Relaxed structures from a DFT study of interstitial N at the coincidence interface of C54 TiSi2(001) with Ta-terminated WC-type TaN(0001)

They can include metastable forms and reference structures, such as a clean host or a free molecule. Learned potentials proposed many of the starting structures, and made any amorphous part.

A slab (N58Si84Ta76Ti42), relaxed in r2SCAN with the first 59 atoms held:
260
Lattice="11.873 4.1324 0 2.3153 12.3972 0 0 0 34.83" pbc="T T F"
N 11.844 4.145 13.745
N 8.96 4.377 13.738
N 6.085 4.59 13.733
N 10.556 6.762 13.746
N 7.686 6.989 13.722
N 4.837 7.207 13.717
N 1.982 7.398 13.747
N 12.201 9.172 13.735
N 6.466 9.595 13.705
N 3.54 9.807 13.711
N 9.671 14.342 13.713
N 4.454 2.196 13.775
N 1.575 2.393 13.783
N 3.201 4.788 13.755
N 9.325 9.377 13.777
N 10.945 11.767 13.788
N 8.063 11.978 13.762
N 5.159 12.203 13.761
N 12.563 14.166 13.763
Ta 7.452 3.585 15.12
Ta 4.952 8.907 15.101
Ta 4.6 3.892 15.247
Ta 1.677 4.059 15.21
Ta 11.893 5.793 15.221
Ta 8.993 6.063 15.205
Ta 6.201 6.26 15.228
Ta 3.402 6.442 15.21
Ta 10.73 8.451 15.205
Ta 7.803 8.623 15.22
Ta 2.095 9.028 15.248
Ta 12.369 10.837 15.216
Ta 6.556 11.261 15.179
Ta 3.634 11.432 15.209
Ta 11.091 13.462 15.218
Ta 8.157 13.649 15.183
Ta 2.965 1.464 15.34
Ta 9.436 11.041 15.331
Ta 12.641 15.888 15.252
Si 10.111 5.504 17.448
Si 2.297 7.098 17.423
Si 11.968 9.564 17.449
Si 7.32 9.838 17.435
Si 5.025 10.939 17.399
Si 9.688 13.972 17.405
Si 5.088 2.686 17.46
Si 5.08 5.472 17.479
Si 7.348 7.04 17.46
Si 12.4 7.008 17.458
Ti 7.539 4.386 17.619
Ti 4.884 8.118 17.614
Si 2.646 9.87 17.597
Si 12.076 15.005 17.581
Ti 2.792 4.176 17.679
Ti 9.619 8.371 17.657
Ti 11.904 12.332 17.666
Ti 2.766 12.532 17.655
Ti 7.364 12.45 17.655
Si 2.771 1.491 17.88
Si 9.625 11.016 17.877
Ta 2.973 1.469 6.51
Ta 7.47 3.642 6.503
Ta 4.588 3.86 6.507
Ta 1.707 4.078 6.51
Ta 11.966 5.819 6.509
Ta 9.086 6.036 6.504
Ta 6.204 6.253 6.501
Ta 3.323 6.47 6.504
Ta 10.701 8.429 6.508
Ta 7.821 8.647 6.503
Ta 4.939 8.864 6.5
Ta 2.058 9.081 6.504
Ta 12.316 10.82 6.508
Ta 9.436 11.039 6.509
Ta 6.555 11.258 6.506
Ta 3.674 11.475 6.505
Ta 11.05 13.43 6.507
Ta 8.169 13.648 6.508
Ta 12.666 15.823 6.506
N 4.471 2.192 7.983
N 1.591 2.411 7.985
N 11.849 4.152 7.981
N 8.969 4.368 7.977
N 6.086 4.585 7.976
N 3.206 4.802 7.981
N 10.585 6.762 7.981
N 7.704 6.979 7.975
N 4.822 7.195 7.973
N 1.941 7.413 7.979
N 12.2 9.153 7.983
N 9.32 9.373 7.981
N 6.439 9.59 7.975
N 3.556 9.807 7.976
N 10.934 11.763 7.983
N 8.055 11.981 7.982
N 5.172 12.2 7.981
N 12.549 14.155 7.979
N 9.668 14.371 7.98
Ta 2.971 1.469 9.411
Ta 7.468 3.642 9.397
Ta 4.586 3.858 9.404
Ta 1.707 4.077 9.408
Ta 11.964 5.819 9.407
Ta 9.084 6.036 9.399
Ta 6.204 6.253 9.395
Ta 3.322 6.469 9.399
Ta 10.7 8.429 9.405
Ta 7.821 8.647 9.398
Ta 4.939 8.864 9.392
Ta 2.058 9.08 9.4
Ta 12.316 10.82 9.406
Ta 9.436 11.039 9.409
Ta 6.554 11.258 9.401
Ta 3.672 11.475 9.401
Ta 11.05 13.429 9.404
Ta 8.168 13.647 9.404
Ta 12.665 15.823 9.402
N 4.823 7.195 10.845
N 6.442 9.592 10.847
N 3.555 9.808 10.849
N 4.466 2.191 10.867
N 1.59 2.409 10.869
N 11.846 4.152 10.86
N 8.968 4.368 10.852
N 6.084 4.584 10.852
N 3.205 4.799 10.859
N 10.582 6.762 10.859
N 7.703 6.98 10.851
N 1.944 7.412 10.858
N 12.2 9.154 10.862
N 9.322 9.376 10.861
N 10.935 11.761 10.864
N 8.057 11.98 10.861
N 5.171 12.204 10.863
N 12.551 14.155 10.859
N 9.668 14.368 10.854
Ta 2.965 1.468 12.334
Ta 7.467 3.639 12.291
Ta 4.583 3.855 12.313
Ta 1.704 4.075 12.317
Ta 11.957 5.819 12.316
Ta 9.082 6.037 12.303
Ta 6.2 6.252 12.294
Ta 3.327 6.464 12.304
Ta 10.699 8.433 12.312
Ta 7.825 8.654 12.299
Ta 4.942 8.866 12.281
Ta 2.059 9.081 12.308
Ta 12.321 10.821 12.314
Ta 9.443 11.039 12.332
Ta 6.557 11.261 12.303
Ta 3.67 11.477 12.304
Ta 11.054 13.424 12.311
Ta 8.168 13.643 12.307
Ta 12.662 15.821 12.311
Ti 3.793 6.25 19.62
Ti 8.613 6.257 19.619
Si 8.686 3.514 19.706
Si 6.184 4.849 19.69
Si 10.973 4.842 19.721
Si 1.405 4.877 19.694
Si 11.001 7.626 19.678
Si 6.229 7.655 19.694
Si 3.725 8.988 19.703
Ti 6.153 10.378 19.697
Si 13.293 11.802 19.722
Ti 8.565 14.522 19.715
Ti 1.463 2.147 19.801
Si 3.917 3.479 19.781
Si 8.487 9.025 19.773
Ti 10.943 10.355 19.799
Si 3.853 11.781 19.79
Si 8.531 11.791 19.832
Si 6.194 13.108 19.831
Si 10.864 13.121 19.805
Ti 13.299 14.519 19.776
Si 3.79 4.88 21.848
Si 8.549 4.88 21.837
Ti 6.202 6.25 21.843
Si 3.845 7.624 21.83
Si 8.617 7.627 21.843
Si 6.128 8.97 21.849
Si 1.453 0.724 21.89
Ti 3.852 2.129 21.917
Si 1.507 3.547 21.897
Si 6.274 3.535 21.867
Ti 1.436 6.249 21.861
Ti 10.967 6.258 21.863
Si 10.896 8.957 21.895
Ti 3.792 10.361 21.873
Ti 8.55 10.367 21.918
Si 6.194 11.744 21.896
Si 10.945 11.773 21.898
Si 13.27 13.12 21.877
Si 8.519 13.151 21.909
Ti 10.916 14.545 21.882
Si 13.312 15.914 21.883
Si 0.312 1.447 23.981
Si 2.611 2.806 24.033
Si 7.371 2.806 24.026
Ti 5.022 4.191 23.995
Ti 9.778 4.197 23.998
Si 2.67 5.572 24.011
Si 7.437 5.579 23.995
Si 4.967 6.927 23.969
Si 9.72 6.934 24.016
Ti 2.619 8.305 23.992
Ti 7.374 8.309 23.978
Ti 12.137 8.313 24.014
Si 5.024 9.703 23.992
Si 9.793 9.685 24.041
Si 12.088 11.039 23.982
Si 2.576 11.066 23.984
Si 7.331 11.066 24.003
Ti 4.98 12.452 24.009
Ti 9.736 12.451 24.021
Si 7.388 13.842 24.013
Si 12.136 13.834 23.977
Si 5.066 2.781 26.128
Si 5.01 5.585 26.119
Si 12.166 6.907 26.122
Si 7.328 6.953 26.141
Ti 4.976 8.31 26.142
Si 2.617 9.725 26.121
Si 7.333 9.716 26.099
Si 12.137 9.706 26.131
Si 4.927 11.051 26.137
Ti 7.367 12.442 26.14
Ti 12.098 12.438 26.096
Ti 2.617 12.462 26.121
Si 12.092 15.163 26.119
Si 2.728 1.429 26.153
Ti 2.652 4.186 26.213
Ti 7.418 4.206 26.207
Si 9.847 5.555 26.153
Si 2.558 6.956 26.151
Ti 9.753 8.307 26.229
Si 9.664 11.065 26.166
Si 9.808 13.833 26.17
Ti 3.755 6.253 28.246
Ti 8.622 6.326 28.199
Si 3.69 9.012 28.226
Ti 10.849 10.274 28.222
Ti 1.546 2.104 28.27
Si 4.036 3.369 28.258
Si 8.828 3.533 28.253
Si 10.991 4.875 28.311
Si 1.332 4.972 28.29
Si 6.043 5.022 28.263
Si 11.269 7.537 28.285
Si 6.242 7.637 28.298
Si 8.296 9.193 28.258
Ti 6.099 10.386 28.276
Si 3.809 11.784 28.267
Si 8.519 11.813 28.347
Si 13.19 11.769 28.31
Si 10.942 12.961 28.328
Si 6.183 13.085 28.311
Ti 8.634 14.525 28.274
Ti 13.289 14.495 28.294
N 9.71 8.239 28.663

A slab (N58Si84Ta76Ti42), relaxed in r2SCAN with the first 59 atoms held:
260
Lattice="11.873 4.1324 0 2.3153 12.3972 0 0 0 34.83" pbc="T T F"
N 11.844 4.145 13.745
N 8.96 4.377 13.738
N 6.085 4.59 13.733
N 10.556 6.762 13.746
N 7.686 6.989 13.722
N 4.837 7.207 13.717
N 1.982 7.398 13.747
N 12.201 9.172 13.735
N 6.466 9.595 13.705
N 3.54 9.807 13.711
N 9.671 14.342 13.713
N 4.454 2.196 13.775
N 1.575 2.393 13.783
N 3.201 4.788 13.755
N 9.325 9.377 13.777
N 10.945 11.767 13.788
N 8.063 11.978 13.762
N 5.159 12.203 13.761
N 12.563 14.166 13.763
Ta 7.452 3.585 15.12
Ta 4.952 8.907 15.101
Ta 4.6 3.892 15.247
Ta 1.677 4.059 15.21
Ta 11.893 5.793 15.221
Ta 8.993 6.063 15.205
Ta 6.201 6.26 15.228
Ta 3.402 6.442 15.21
Ta 10.73 8.451 15.205
Ta 7.803 8.623 15.22
Ta 2.095 9.028 15.248
Ta 12.369 10.837 15.216
Ta 6.556 11.261 15.179
Ta 3.634 11.432 15.209
Ta 11.091 13.462 15.218
Ta 8.157 13.649 15.183
Ta 2.965 1.464 15.34
Ta 9.436 11.041 15.331
Ta 12.641 15.888 15.252
Si 10.111 5.504 17.448
Si 2.297 7.098 17.423
Si 11.968 9.564 17.449
Si 7.32 9.838 17.435
Si 5.025 10.939 17.399
Si 9.688 13.972 17.405
Si 5.088 2.686 17.46
Si 5.08 5.472 17.479
Si 7.348 7.04 17.46
Si 12.4 7.008 17.458
Ti 7.539 4.386 17.619
Ti 4.884 8.118 17.614
Si 2.646 9.87 17.597
Si 12.076 15.005 17.581
Ti 2.792 4.176 17.679
Ti 9.619 8.371 17.657
Ti 11.904 12.332 17.666
Ti 2.766 12.532 17.655
Ti 7.364 12.45 17.655
Si 2.771 1.491 17.88
Si 9.625 11.016 17.877
Ta 2.973 1.469 6.51
Ta 7.47 3.642 6.503
Ta 4.588 3.86 6.507
Ta 1.707 4.078 6.51
Ta 11.966 5.819 6.509
Ta 9.086 6.036 6.504
Ta 6.204 6.253 6.501
Ta 3.323 6.47 6.504
Ta 10.701 8.429 6.508
Ta 7.821 8.647 6.503
Ta 4.939 8.864 6.5
Ta 2.058 9.081 6.504
Ta 12.316 10.82 6.508
Ta 9.436 11.039 6.509
Ta 6.555 11.258 6.506
Ta 3.674 11.475 6.505
Ta 11.05 13.43 6.507
Ta 8.169 13.648 6.508
Ta 12.666 15.823 6.505
N 4.471 2.192 7.983
N 1.591 2.411 7.985
N 11.849 4.152 7.981
N 8.969 4.368 7.977
N 6.086 4.585 7.976
N 3.206 4.802 7.981
N 10.585 6.762 7.981
N 7.704 6.979 7.975
N 4.822 7.195 7.973
N 1.941 7.413 7.979
N 12.2 9.153 7.983
N 9.32 9.373 7.981
N 6.439 9.59 7.975
N 3.556 9.807 7.976
N 10.934 11.763 7.983
N 8.055 11.981 7.982
N 5.172 12.2 7.981
N 12.549 14.155 7.979
N 9.668 14.371 7.98
Ta 2.971 1.469 9.411
Ta 7.468 3.642 9.397
Ta 4.586 3.859 9.404
Ta 1.707 4.077 9.408
Ta 11.964 5.819 9.407
Ta 9.084 6.036 9.399
Ta 6.204 6.253 9.395
Ta 3.322 6.469 9.399
Ta 10.7 8.429 9.405
Ta 7.821 8.647 9.398
Ta 4.939 8.864 9.392
Ta 2.058 9.08 9.4
Ta 12.316 10.82 9.406
Ta 9.436 11.039 9.409
Ta 6.554 11.258 9.401
Ta 3.672 11.475 9.401
Ta 11.05 13.429 9.404
Ta 8.168 13.647 9.404
Ta 12.665 15.823 9.402
N 4.823 7.195 10.845
N 6.442 9.592 10.847
N 3.555 9.808 10.849
N 4.466 2.191 10.867
N 1.59 2.409 10.869
N 11.846 4.152 10.86
N 8.968 4.368 10.852
N 6.084 4.584 10.852
N 3.205 4.799 10.859
N 10.582 6.762 10.859
N 7.703 6.98 10.851
N 1.944 7.412 10.858
N 12.2 9.154 10.862
N 9.322 9.376 10.861
N 10.935 11.761 10.864
N 8.057 11.98 10.861
N 5.171 12.204 10.863
N 12.551 14.155 10.859
N 9.668 14.368 10.854
Ta 2.965 1.468 12.334
Ta 7.467 3.639 12.291
Ta 4.583 3.855 12.313
Ta 1.704 4.075 12.317
Ta 11.957 5.819 12.316
Ta 9.082 6.037 12.303
Ta 6.2 6.252 12.294
Ta 3.327 6.464 12.303
Ta 10.699 8.433 12.312
Ta 7.825 8.654 12.299
Ta 4.942 8.866 12.281
Ta 2.059 9.081 12.308
Ta 12.321 10.821 12.314
Ta 9.443 11.039 12.332
Ta 6.557 11.261 12.303
Ta 3.67 11.477 12.304
Ta 11.054 13.424 12.311
Ta 8.168 13.643 12.307
Ta 12.662 15.821 12.311
Ti 3.792 6.25 19.621
Ti 8.612 6.253 19.613
Si 8.684 3.512 19.706
Si 6.183 4.846 19.687
Si 10.969 4.836 19.721
Si 1.405 4.875 19.691
Si 10.997 7.623 19.677
Si 6.227 7.656 19.69
Si 3.728 8.992 19.706
Ti 6.155 10.381 19.695
Si 13.295 11.805 19.721
Ti 8.563 14.521 19.715
Ti 1.459 2.143 19.805
Si 3.915 3.477 19.783
Si 8.49 9.03 19.769
Ti 10.946 10.355 19.797
Si 3.854 11.781 19.795
Si 8.532 11.795 19.83
Si 6.191 13.108 19.835
Si 10.865 13.123 19.802
Ti 13.299 14.519 19.779
Si 3.786 4.878 21.844
Si 8.551 4.876 21.827
Ti 6.202 6.246 21.835
Si 3.844 7.627 21.829
Si 8.611 7.623 21.823
Si 6.125 8.975 21.838
Si 1.446 0.724 21.907
Ti 3.851 2.127 21.923
Si 1.502 3.544 21.901
Si 6.27 3.531 21.866
Ti 10.974 6.247 21.861
Ti 1.434 6.251 21.858
Si 10.903 8.953 21.888
Ti 3.786 10.368 21.883
Ti 8.541 10.376 21.912
Si 6.193 11.745 21.903
Si 10.944 11.777 21.892
Si 13.27 13.122 21.883
Si 8.515 13.151 21.913
Ti 10.918 14.543 21.883
Si 13.323 15.909 21.894
Si 0.303 1.433 24.036
Si 2.593 2.798 24.022
Si 7.364 2.796 24.016
Ti 5.012 4.181 23.991
Ti 9.765 4.198 23.997
Si 2.662 5.571 24.002
Si 7.422 5.567 23.995
Si 4.97 6.919 23.955
Si 9.716 6.921 23.963
Ti 2.631 8.316 23.997
Ti 7.379 8.313 23.954
Ti 12.124 8.307 24.02
Si 5.037 9.709 23.971
Si 9.79 9.698 23.996
Si 2.58 11.085 24.035
Si 7.333 11.07 24.036
Si 12.098 11.059 23.98
Ti 4.985 12.449 24.021
Ti 9.744 12.455 24.02
Si 7.386 13.834 24.03
Si 12.148 13.851 23.979
Si 5.013 2.785 26.135
Si 4.993 5.587 26.11
Si 9.717 5.588 26.126
Si 2.556 6.931 26.141
Si 7.304 6.942 26.099
Ti 4.991 8.322 26.095
Ti 9.738 8.295 26.118
Si 2.677 9.69 26.149
Si 7.427 9.691 26.111
Si 12.149 9.737 26.127
Si 5.029 11.037 26.134
Si 9.742 11.041 26.142
Ti 12.131 12.46 26.1
Si 12.1 15.195 26.118
Si 2.685 1.437 26.151
Ti 2.629 4.18 26.187
Ti 7.378 4.17 26.194
Si 12.079 6.952 26.166
Ti 7.385 12.467 26.2
Si 9.8 13.834 26.161
Ti 2.603 12.457 26.253
Ti 1.401 2.072 28.235
Si 1.27 4.835 28.239
Si 6.051 7.541 28.239
Si 8.642 9.122 28.235
Ti 13.371 14.589 28.245
Si 3.977 3.408 28.269
Si 8.763 3.443 28.255
Si 6.028 4.979 28.251
Si 10.716 5.064 28.278
Ti 3.73 6.215 28.265
Ti 8.468 6.408 28.25
Si 10.962 7.678 28.336
Si 3.785 8.905 28.312
Ti 6.254 10.238 28.265
Ti 10.973 10.404 28.308
Si 4.015 11.565 28.284
Si 8.704 11.718 28.272
Si 13.314 11.894 28.286
Si 5.994 13.135 28.289
Si 11 13.103 28.304
Ti 8.579 14.502 28.257
N 7.36 8.312 29.117

A slab (N58Si84Ta76Ti42), relaxed in r2SCAN with the first 59 atoms held:
260
Lattice="11.873 4.1324 0 2.3153 12.3972 0 0 0 34.83" pbc="T T F"
N 11.844 4.145 13.745
N 8.96 4.377 13.738
N 6.085 4.59 13.733
N 10.556 6.762 13.746
N 7.686 6.989 13.722
N 4.837 7.207 13.717
N 1.982 7.398 13.747
N 12.201 9.172 13.735
N 6.466 9.595 13.705
N 3.54 9.807 13.711
N 9.671 14.342 13.713
N 4.454 2.196 13.775
N 1.575 2.393 13.783
N 3.201 4.788 13.755
N 9.325 9.377 13.777
N 10.945 11.767 13.788
N 8.063 11.978 13.762
N 5.159 12.203 13.761
N 12.563 14.166 13.763
Ta 7.452 3.585 15.12
Ta 4.952 8.907 15.101
Ta 4.6 3.892 15.247
Ta 1.677 4.059 15.21
Ta 11.893 5.793 15.221
Ta 8.993 6.063 15.205
Ta 6.201 6.26 15.228
Ta 3.402 6.442 15.21
Ta 10.73 8.451 15.205
Ta 7.803 8.623 15.22
Ta 2.095 9.028 15.248
Ta 12.369 10.837 15.216
Ta 6.556 11.261 15.179
Ta 3.634 11.432 15.209
Ta 11.091 13.462 15.218
Ta 8.157 13.649 15.183
Ta 2.965 1.464 15.34
Ta 9.436 11.041 15.331
Ta 12.641 15.888 15.252
Si 10.111 5.504 17.448
Si 2.297 7.098 17.423
Si 11.968 9.564 17.449
Si 7.32 9.838 17.435
Si 5.025 10.939 17.399
Si 9.688 13.972 17.405
Si 5.088 2.686 17.46
Si 5.08 5.472 17.479
Si 7.348 7.04 17.46
Si 12.4 7.008 17.458
Ti 7.539 4.386 17.619
Ti 4.884 8.118 17.614
Si 2.646 9.87 17.597
Si 12.076 15.005 17.581
Ti 2.792 4.176 17.679
Ti 9.619 8.371 17.657
Ti 11.904 12.332 17.666
Ti 2.766 12.532 17.655
Ti 7.364 12.45 17.655
Si 2.771 1.491 17.88
Si 9.625 11.016 17.877
Ta 2.973 1.469 6.51
Ta 7.47 3.642 6.503
Ta 4.588 3.86 6.507
Ta 1.707 4.078 6.51
Ta 11.966 5.819 6.509
Ta 9.086 6.036 6.504
Ta 6.204 6.253 6.501
Ta 3.323 6.47 6.504
Ta 10.701 8.429 6.508
Ta 7.821 8.647 6.503
Ta 4.939 8.864 6.5
Ta 2.058 9.081 6.504
Ta 12.316 10.82 6.508
Ta 9.436 11.039 6.509
Ta 6.555 11.258 6.506
Ta 3.674 11.475 6.505
Ta 11.05 13.43 6.507
Ta 8.169 13.648 6.508
Ta 12.666 15.823 6.506
N 4.471 2.192 7.983
N 1.591 2.411 7.985
N 11.849 4.152 7.981
N 8.969 4.368 7.977
N 6.086 4.585 7.976
N 3.206 4.802 7.981
N 10.585 6.762 7.981
N 7.704 6.979 7.975
N 4.822 7.195 7.974
N 1.941 7.413 7.979
N 12.2 9.153 7.983
N 9.32 9.373 7.981
N 6.439 9.59 7.975
N 3.556 9.807 7.976
N 10.934 11.763 7.983
N 8.055 11.981 7.982
N 5.172 12.2 7.981
N 12.549 14.155 7.979
N 9.668 14.371 7.98
Ta 2.971 1.469 9.411
Ta 7.468 3.642 9.397
Ta 4.586 3.859 9.404
Ta 1.707 4.077 9.408
Ta 11.964 5.819 9.407
Ta 9.084 6.036 9.399
Ta 6.204 6.253 9.395
Ta 3.322 6.469 9.399
Ta 10.7 8.429 9.405
Ta 7.821 8.647 9.398
Ta 4.939 8.864 9.392
Ta 2.058 9.08 9.4
Ta 12.316 10.82 9.406
Ta 9.436 11.039 9.409
Ta 6.554 11.258 9.401
Ta 3.672 11.475 9.401
Ta 11.05 13.429 9.404
Ta 8.168 13.647 9.404
Ta 12.665 15.823 9.402
N 4.823 7.195 10.845
N 6.442 9.592 10.847
N 3.555 9.808 10.849
N 4.466 2.191 10.867
N 1.59 2.409 10.869
N 11.846 4.152 10.86
N 8.968 4.368 10.852
N 6.084 4.584 10.852
N 3.205 4.799 10.859
N 10.582 6.762 10.859
N 7.703 6.98 10.851
N 1.944 7.412 10.858
N 12.2 9.154 10.862
N 9.322 9.376 10.861
N 10.935 11.761 10.864
N 8.057 11.98 10.861
N 5.171 12.204 10.863
N 12.551 14.155 10.859
N 9.668 14.368 10.854
Ta 2.965 1.468 12.334
Ta 7.467 3.639 12.291
Ta 4.583 3.856 12.313
Ta 1.704 4.075 12.317
Ta 11.957 5.819 12.316
Ta 9.082 6.037 12.303
Ta 6.2 6.252 12.294
Ta 3.327 6.464 12.304
Ta 10.699 8.433 12.312
Ta 7.825 8.654 12.299
Ta 4.942 8.866 12.281
Ta 2.059 9.081 12.308
Ta 12.321 10.821 12.314
Ta 9.443 11.039 12.332
Ta 6.557 11.261 12.303
Ta 3.67 11.477 12.304
Ta 11.054 13.424 12.311
Ta 8.168 13.643 12.307
Ta 12.662 15.821 12.311
Ti 3.796 6.252 19.621
Ti 8.615 6.256 19.614
Si 8.68 3.507 19.703
Si 6.187 4.848 19.684
Si 10.969 4.833 19.716
Si 1.41 4.879 19.692
Si 11 7.626 19.672
Si 6.232 7.66 19.691
Si 3.724 8.988 19.711
Ti 6.154 10.379 19.703
Si 13.296 11.805 19.724
Ti 8.56 14.518 19.713
Ti 1.457 2.142 19.8
Si 3.912 3.474 19.779
Si 8.49 9.03 19.774
Ti 10.948 10.358 19.798
Si 3.852 11.774 19.796
Si 8.534 11.793 19.834
Si 6.187 13.099 19.833
Si 10.861 13.12 19.805
Ti 13.296 14.515 19.777
Si 3.793 4.88 21.837
Si 8.551 4.876 21.817
Ti 6.193 6.253 21.833
Ti 10.971 6.251 21.849
Si 3.85 7.625 21.836
Si 8.607 7.63 21.83
Si 1.455 0.719 21.894
Ti 3.859 2.119 21.915
Si 1.502 3.548 21.886
Si 6.266 3.529 21.855
Ti 1.428 6.257 21.862
Si 6.128 8.971 21.861
Si 10.898 8.957 21.888
Ti 3.796 10.359 21.891
Ti 8.543 10.376 21.922
Si 6.2 11.742 21.915
Si 10.949 11.775 21.904
Si 13.267 13.124 21.892
Si 8.511 13.151 21.917
Ti 10.924 14.537 21.882
Si 13.323 15.909 21.882
Si 7.421 5.576 23.948
Si 0.3 1.439 23.994
Si 2.607 2.797 23.989
Si 7.358 2.787 23.972
Ti 5.016 4.186 23.99
Ti 9.764 4.184 23.981
Si 2.675 5.582 23.963
Si 4.984 6.932 24.009
Si 9.736 6.933 23.972
Ti 2.63 8.311 23.994
Ti 7.394 8.321 23.987
Ti 12.143 8.324 24.009
Si 5.038 9.688 24.015
Si 9.808 9.708 24.005
Si 2.563 11.059 23.997
Si 7.327 11.07 24.046
Si 12.097 11.067 24.03
Ti 4.968 12.442 24.02
Ti 9.734 12.449 24.021
Si 12.138 13.829 24.023
Si 7.372 13.829 24.061
Si 2.636 1.476 26.133
Ti 2.662 4.204 26.098
Ti 7.378 4.175 26.084
Si 5.097 5.564 26.145
Si 9.805 5.574 26.092
Si 2.671 6.913 26.114
Si 7.401 6.892 26.102
Si 12.108 6.927 26.113
Ti 9.774 8.324 26.137
Si 2.601 9.701 26.118
Si 7.424 9.69 26.146
Si 4.942 11.058 26.148
Si 9.758 11.054 26.138
Ti 2.584 12.432 26.146
Si 9.687 13.858 26.132
Si 12.014 15.213 26.139
Si 4.946 2.818 26.165
Ti 5.027 8.318 26.218
Si 12.212 9.692 26.158
Ti 7.33 12.44 26.249
Ti 12.114 12.453 26.219
Si 10.795 4.724 28.228
Si 1.633 7.46 28.249
Si 6.44 7.526 28.25
Si 11.092 7.785 28.242
Ti 6.184 10.374 28.23
Ti 13.201 14.489 28.233
Ti 1.28 2.05 28.271
Ti 6.138 2.162 28.276
Si 3.68 3.483 28.327
Si 8.518 3.596 28.331
Si 1.519 4.766 28.349
Si 6.358 4.891 28.312
Ti 3.906 6.215 28.264
Ti 8.75 6.314 28.254
Si 3.59 9.069 28.261
Si 8.505 9.068 28.293
Ti 11.036 10.408 28.257
Si 3.874 11.672 28.288
Si 8.775 11.682 28.275
Si 5.913 13.244 28.278
Si 10.728 13.307 28.266
N 10.947 6.25 29.084
